Relaxed crystal structures

Sm2Ru3Ge5 (P4/mnc), relaxed in r2SCAN:
{"group": "P4/mnc", "cell": {"a": 11.01, "c": 5.821}, "sites": [["Sm", "8h", 0.07, 0.2351, 0], ["Ru", "4d", 0, 0.5, 0.25], ["Ru", "8h", 0.3566, 0.6235, 0], ["Ge", "4e", 0, 0, 0.255], ["Ge", "8g", 0.175, 0.675, 0.25], ["Ge", "8h", 0.1805, 0.4704, 0]]}

Lu2RuSn2 (C2/m), relaxed in r2SCAN:
{"group": "C2/m", "cell": {"a": 10.707, "b": 4.37, "c": 10.83, "beta": 115.02}, "sites": [["Lu", "4i", 0.004, 0, 0.171], ["Lu", "4i", 0.1838, 0, 0.6306], ["Ru", "4i", 0.282, 0, 0.1734], ["Sn", "4i", 0.344, 0, 0.9498], ["Sn", "4i", 0.4645, 0, 0.6145]]}

Pr3RuSi3 (C2/m), relaxed in r2SCAN:
{"group": "C2/m", "cell": {"a": 11.324, "b": 4.332, "c": 14.075, "beta": 111.93}, "sites": [["Pr", "4i", 0.0202, 0, 0.3774], ["Pr", "4i", 0.1038, 0, 0.92], ["Pr", "4i", 0.2478, 0, 0.226], ["Ru", "4i", 0.2579, 0, 0.5843], ["Si", "4i", 0.3425, 0, 0.4532], ["Si", "4i", 0.3988, 0, 0.9251], ["Si", "4i", 0.4368, 0, 0.7581]]}

TmRuSn2 (Cmcm), relaxed in r2SCAN:
{"group": "Cmcm", "cell": {"a": 4.269, "b": 10.549, "c": 7.517}, "sites": [["Tm", "4c", 0, 0.072, 0.25], ["Ru", "4c", 0, 0.7886, 0.25], ["Sn", "8f", 0, 0.3596, 0.0452]]}

Sc2Ru3Si4 (C2/c), relaxed in r2SCAN:
{"group": "C2/c", "cell": {"a": 19.034, "b": 5.279, "c": 13.334, "beta": 127.79}, "sites": [["Sc", "8f", 0.0728, 0.1321, 0.1447], ["Sc", "8f", 0.1647, 0.3729, 0.8612], ["Ru", "8f", 0.0189, 0.3786, 0.9137], ["Ru", "8f", 0.1223, 0.1263, 0.4319], ["Ru", "8f", 0.2393, 0.0918, 0.7172], ["Si", "4e", 0, 0.3704, 0.25], ["Si", "4e", 0, 0.8808, 0.25], ["Si", "8f", 0.1143, 0.3625, 0.6075], ["Si", "8f", 0.1723, 0.2487, 0.0676], ["Si", "8f", 0.2366, 0.1237, 0.3999]]}

Lu2RuSn2 (Pbam), relaxed in r2SCAN:
{"group": "Pbam", "cell": {"a": 6.709, "b": 7.48, "c": 4.505}, "sites": [["Lu", "4g", 0.2436, 0.393, 0], ["Ru", "2b", 0, 0, 0.5], ["Sn", "4h", 0.1292, 0.6545, 0.5]]}
